Relaxed structures: P63/mmc TaS2(0001) on P4/mmm TiAlN2(001) [rock salt (100)]

7 cells of TaS2(0001) on 8 of TiAlN2(001), with [1-100] along [100]; the film is strained by +1.6% and +0.6% in the plane and −1.0% along its normal. The learned potential PET-MAD placed the film on the substrate, for up to three pairs of terminations. DFT then relaxed up to 6 Å on each side of the interface, with the rest of the substrate held and the rest of the film rigid, and the same atoms of each slab alone.

The interface (24 Al, 48 N, 28 S, 14 Ta and 24 Ti atoms), relaxed in r2SCAN+rVV10:
138
Lattice="-5.8468 0 0 -2.9234 -11.6935 0 0 0 35.84" pbc="T T F"
Al -5.847 -11.691 6.942
Al -2.924 -11.691 6.942
N -7.313 -10.231 6.856
N -4.39 -10.231 6.856
Al -5.847 -8.768 6.942
Al -2.924 -8.768 6.942
N -7.313 -7.308 6.856
N -4.39 -7.308 6.856
Al -5.847 -5.844 6.942
Al -2.924 -5.844 6.942
N -4.39 -4.385 6.856
N -1.466 -4.385 6.856
Al -5.847 -2.921 6.942
Al -2.924 -2.921 6.942
N -4.39 -1.461 6.856
N -1.466 -1.461 6.856
Ti -7.309 -10.232 9.014
Ti -4.386 -10.232 9.014
N -5.847 -8.77 9.02
N -2.924 -8.77 9.02
Ti -7.309 -7.309 9.014
Ti -4.386 -7.309 9.014
N -5.847 -5.847 9.02
N -2.924 -5.847 9.02
Ti -4.386 -4.385 9.014
Ti -1.462 -4.385 9.014
N -5.847 -2.924 9.02
N -2.924 -2.924 9.02
Ti -4.386 -1.462 9.014
Ti -1.462 -1.462 9.014
N -2.924 0 9.02
N -0.001 0 9.02
N -7.308 -10.232 11.098
N -4.385 -10.232 11.098
Al -5.847 -8.77 11.098
Al -2.923 -8.77 11.098
N -7.308 -7.308 11.098
N -4.385 -7.308 11.098
Al -5.847 -5.847 11.098
Al -2.923 -5.847 11.098
N -4.385 -4.385 11.098
N -1.462 -4.385 11.098
Al -5.847 -2.923 11.098
Al -2.923 -2.923 11.098
N -4.385 -1.462 11.098
N -1.462 -1.462 11.098
Al -2.923 0 11.098
Al 0 0 11.098
Ti -7.309 -10.233 13.205
Ti -4.386 -10.231 13.202
N -5.848 -8.77 13.173
N -2.923 -8.771 13.173
Ti -7.309 -7.312 13.206
Ti -4.386 -7.305 13.206
N -5.847 -5.847 13.174
N -2.924 -5.847 13.174
Ti -4.386 -4.381 13.206
Ti -1.462 -4.388 13.206
N -5.847 -2.923 13.173
N -2.925 -2.923 13.173
Ti -4.385 -1.46 13.205
Ti -1.462 -1.463 13.203
N -2.925 0 13.171
N 0 0 13.172
N -7.31 -10.235 15.291
N -4.388 -10.23 15.26
Al -5.853 -8.777 15.315
Al -2.92 -8.777 15.314
N -7.311 -7.314 15.283
N -4.387 -7.303 15.27
Al -5.848 -5.847 15.314
Al -2.925 -5.846 15.314
N -4.387 -4.379 15.283
N -1.464 -4.39 15.27
Al -5.844 -2.917 15.314
Al -2.929 -2.917 15.315
N -4.387 -1.459 15.291
N -1.465 -1.463 15.26
Al -5.84 0 15.314
Al -2.934 0 15.317
N -5.838 -8.774 17.265
N -2.939 -8.774 17.262
N -5.85 -5.846 17.268
N -2.927 -5.846 17.269
N -5.863 -2.918 17.261
N -2.914 -2.919 17.265
N -2.909 0 17.264
N -0.022 0 17.256
Ti -4.381 -10.22 17.43
Ti -4.385 -7.277 17.445
Ti -1.461 -4.416 17.447
Ti -1.457 -1.472 17.431
Ti -7.309 -7.345 17.476
Ti -4.386 -4.348 17.476
Ti -7.305 -10.249 17.553
Ti -4.382 -1.444 17.552
S -4.46 -0.004 19.829
S -4.396 -10.041 19.893
S -7.371 -8.317 19.861
S -4.416 -6.728 19.891
S -1.495 -4.974 19.893
S -4.446 -3.385 19.859
S -1.473 -1.66 19.894
Ta -6.368 -10.024 21.405
Ta -6.351 -6.68 21.436
Ta -3.436 -5.023 21.436
Ta -3.448 -1.674 21.405
Ta -0.489 -0.005 21.445
Ta -3.42 -8.369 21.451
Ta -6.337 -3.336 21.451
S -4.429 -10.035 22.941
S -7.318 -8.363 22.947
S -4.393 -3.341 22.949
S -1.507 -1.67 22.939
S -4.389 -0.005 22.938
S -4.411 -6.691 22.954
S -1.489 -5.013 22.95
S -8.305 -10.03 25.898
S -5.382 -8.359 25.898
S -2.458 -6.689 25.898
S -5.382 -5.018 25.898
S -2.458 -3.348 25.898
S -5.381 -1.677 25.898
S -2.458 -0.007 25.898
Ta -6.361 -10.032 27.431
Ta -3.437 -8.362 27.431
Ta -6.361 -6.691 27.431
Ta -3.437 -5.021 27.431
Ta -6.361 -3.35 27.431
Ta -3.437 -1.68 27.431
Ta -0.514 -0.009 27.431
S -8.307 -10.031 28.98
S -5.384 -8.36 28.98
S -2.46 -6.69 28.98
S -5.384 -5.019 28.98
S -2.461 -3.349 28.98
S -5.384 -1.678 28.98
S -2.461 -0.008 28.98

The strained slab of P63/mmc TaS2(0001) alone (28 S and 14 Ta atoms), relaxed in r2SCAN+rVV10:
42
Lattice="-5.8468 0 0 -2.9234 -11.6935 0 0 0 22.4" pbc="T T F"
S -4.385 -10.027 6.626
S -7.308 -8.356 6.626
S -4.384 -6.686 6.627
S -1.461 -5.015 6.626
S -4.385 -3.345 6.626
S -1.461 -1.673 6.626
S -4.384 -0.004 6.626
Ta -6.331 -10.028 8.174
Ta -3.406 -8.357 8.174
Ta -6.332 -6.686 8.173
Ta -3.407 -5.016 8.174
Ta -6.33 -3.345 8.174
Ta -3.407 -1.675 8.174
Ta -0.484 -0.004 8.174
S -4.388 -10.027 9.713
S -7.311 -8.356 9.713
S -4.388 -6.686 9.712
S -1.464 -5.016 9.713
S -4.388 -3.345 9.713
S -1.464 -1.674 9.713
S -4.388 -0.004 9.713
S -8.308 -10.025 12.686
S -5.384 -8.355 12.686
S -2.461 -6.684 12.686
S -5.384 -5.014 12.686
S -2.461 -3.343 12.686
S -5.384 -1.673 12.686
S -2.461 -0.002 12.686
Ta -6.364 -10.028 14.219
Ta -3.44 -8.357 14.219
Ta -6.364 -6.687 14.219
Ta -3.44 -5.016 14.219
Ta -6.364 -3.346 14.219
Ta -3.44 -1.675 14.219
Ta -0.517 -0.005 14.219
S -8.31 -10.026 15.769
S -5.387 -8.356 15.769
S -2.463 -6.685 15.769
S -5.387 -5.015 15.769
S -2.463 -3.344 15.769
S -5.387 -1.674 15.769
S -2.463 -0.003 15.769

The interface (24 Al, 48 N, 28 S, 14 Ta and 24 Ti atoms), relaxed in r2SCAN+rVV10:
138
Lattice="-5.8468 0 0 -2.9234 -11.6935 0 0 0 35.84" pbc="T T F"
N -5.852 -8.771 6.909
N -2.929 -8.771 6.909
N -5.852 -5.847 6.909
N -2.929 -5.847 6.909
N -5.852 -2.924 6.909
N -2.929 -2.924 6.909
N -2.929 -0.001 6.909
N -0.005 -0.001 6.909
Ti -7.313 -10.233 6.958
Ti -4.39 -10.233 6.958
Ti -7.314 -7.31 6.958
Ti -4.39 -7.31 6.958
Ti -4.39 -4.386 6.958
Ti -1.467 -4.386 6.958
Ti -4.39 -1.463 6.958
Ti -1.467 -1.463 6.958
N -7.31 -10.232 8.966
N -4.386 -10.232 8.966
Al -5.846 -8.77 8.965
Al -2.923 -8.77 8.965
N -7.31 -7.308 8.966
N -4.386 -7.308 8.966
Al -5.846 -5.847 8.965
Al -2.923 -5.847 8.965
N -4.386 -4.385 8.966
N -1.463 -4.385 8.966
Al -5.846 -2.923 8.965
Al -2.923 -2.923 8.965
N -4.386 -1.462 8.966
N -1.463 -1.462 8.966
Al -2.923 0 8.965
Al 0 0 8.965
Ti -7.308 -10.232 11.045
Ti -4.385 -10.232 11.045
N -5.847 -8.77 11.045
N -2.923 -8.77 11.045
Ti -7.308 -7.308 11.045
Ti -4.385 -7.308 11.045
N -5.847 -5.847 11.045
N -2.923 -5.847 11.045
Ti -4.385 -4.385 11.045
Ti -1.462 -4.385 11.045
N -5.847 -2.923 11.045
N -2.923 -2.923 11.045
Ti -4.385 -1.462 11.045
Ti -1.462 -1.462 11.045
N -2.923 0 11.045
N 0 0 11.045
N -7.309 -10.229 13.132
N -4.386 -10.229 13.133
N -7.309 -7.311 13.133
N -4.385 -7.311 13.132
N -4.381 -4.386 13.125
N -1.467 -4.386 13.126
N -4.381 -1.46 13.125
N -1.467 -1.46 13.126
Al -5.847 -11.686 13.164
Al -2.924 -11.68 13.155
Al -5.847 -8.772 13.17
Al -2.924 -8.768 13.17
Al -5.847 -5.86 13.155
Al -2.924 -5.854 13.164
Al -5.847 -2.923 13.151
Al -2.924 -2.923 13.165
N -5.846 -11.691 15.197
N -2.925 -11.682 15.186
N -5.847 -8.773 15.207
N -2.925 -8.767 15.206
N -5.848 -5.857 15.185
N -2.924 -5.848 15.198
N -5.849 -2.923 15.16
N -2.922 -2.923 15.225
Ti -7.31 -10.232 15.324
Ti -4.385 -10.228 15.324
Ti -7.309 -7.313 15.324
Ti -4.388 -7.306 15.323
Ti -4.406 -4.397 15.281
Ti -1.442 -4.402 15.281
Ti -4.405 -1.446 15.282
Ti -1.443 -1.446 15.282
N -7.308 -10.254 17.339
N -4.382 -10.235 17.342
N -7.306 -7.304 17.342
N -4.385 -7.285 17.338
N -4.399 -4.367 17.29
N -1.451 -4.375 17.301
Al -2.92 -2.923 17.322
N -4.398 -1.478 17.291
N -1.451 -1.47 17.301
Al -2.927 -11.654 17.575
Al -5.855 -8.849 17.593
Al -2.932 -8.689 17.596
Al -5.85 -5.884 17.574
Al -2.929 -5.76 17.552
Al -5.843 -2.922 17.555
Al -2.929 -0.086 17.556
S -2.948 -11.322 19.947
S -5.881 -9.488 19.948
S -2.958 -8.037 19.949
S -5.872 -6.203 19.946
S -2.973 -4.694 19.893
S -5.862 -2.916 19.918
S -2.971 -1.135 19.892
Ta -2.008 -2.918 21.41
Ta -4.903 -11.24 21.492
Ta -7.797 -9.619 21.521
Ta -4.879 -7.904 21.52
Ta -1.976 -6.285 21.491
Ta -4.856 -4.576 21.488
Ta -4.853 -1.253 21.488
S -5.913 -2.916 22.949
S -2.952 -11.301 22.995
S -5.855 -9.578 23.02
S -2.933 -7.946 23.017
S -5.875 -6.224 22.997
S -2.917 -4.58 22.979
S -2.917 -1.251 22.979
S -6.83 -11.272 25.942
S -3.907 -9.601 25.942
S -6.83 -7.931 25.942
S -3.907 -6.26 25.942
S -6.83 -4.59 25.942
S -3.907 -2.919 25.942
S -0.983 -1.249 25.942
Ta -4.886 -11.274 27.474
Ta -7.809 -9.604 27.474
Ta -4.886 -7.933 27.474
Ta -1.962 -6.263 27.474
Ta -4.886 -4.592 27.474
Ta -1.962 -2.922 27.474
Ta -4.886 -1.251 27.474
S -6.832 -11.273 29.024
S -3.909 -9.602 29.024
S -6.832 -7.932 29.024
S -3.909 -6.261 29.024
S -6.832 -4.591 29.024
S -3.909 -2.92 29.024
S -0.986 -1.25 29.024
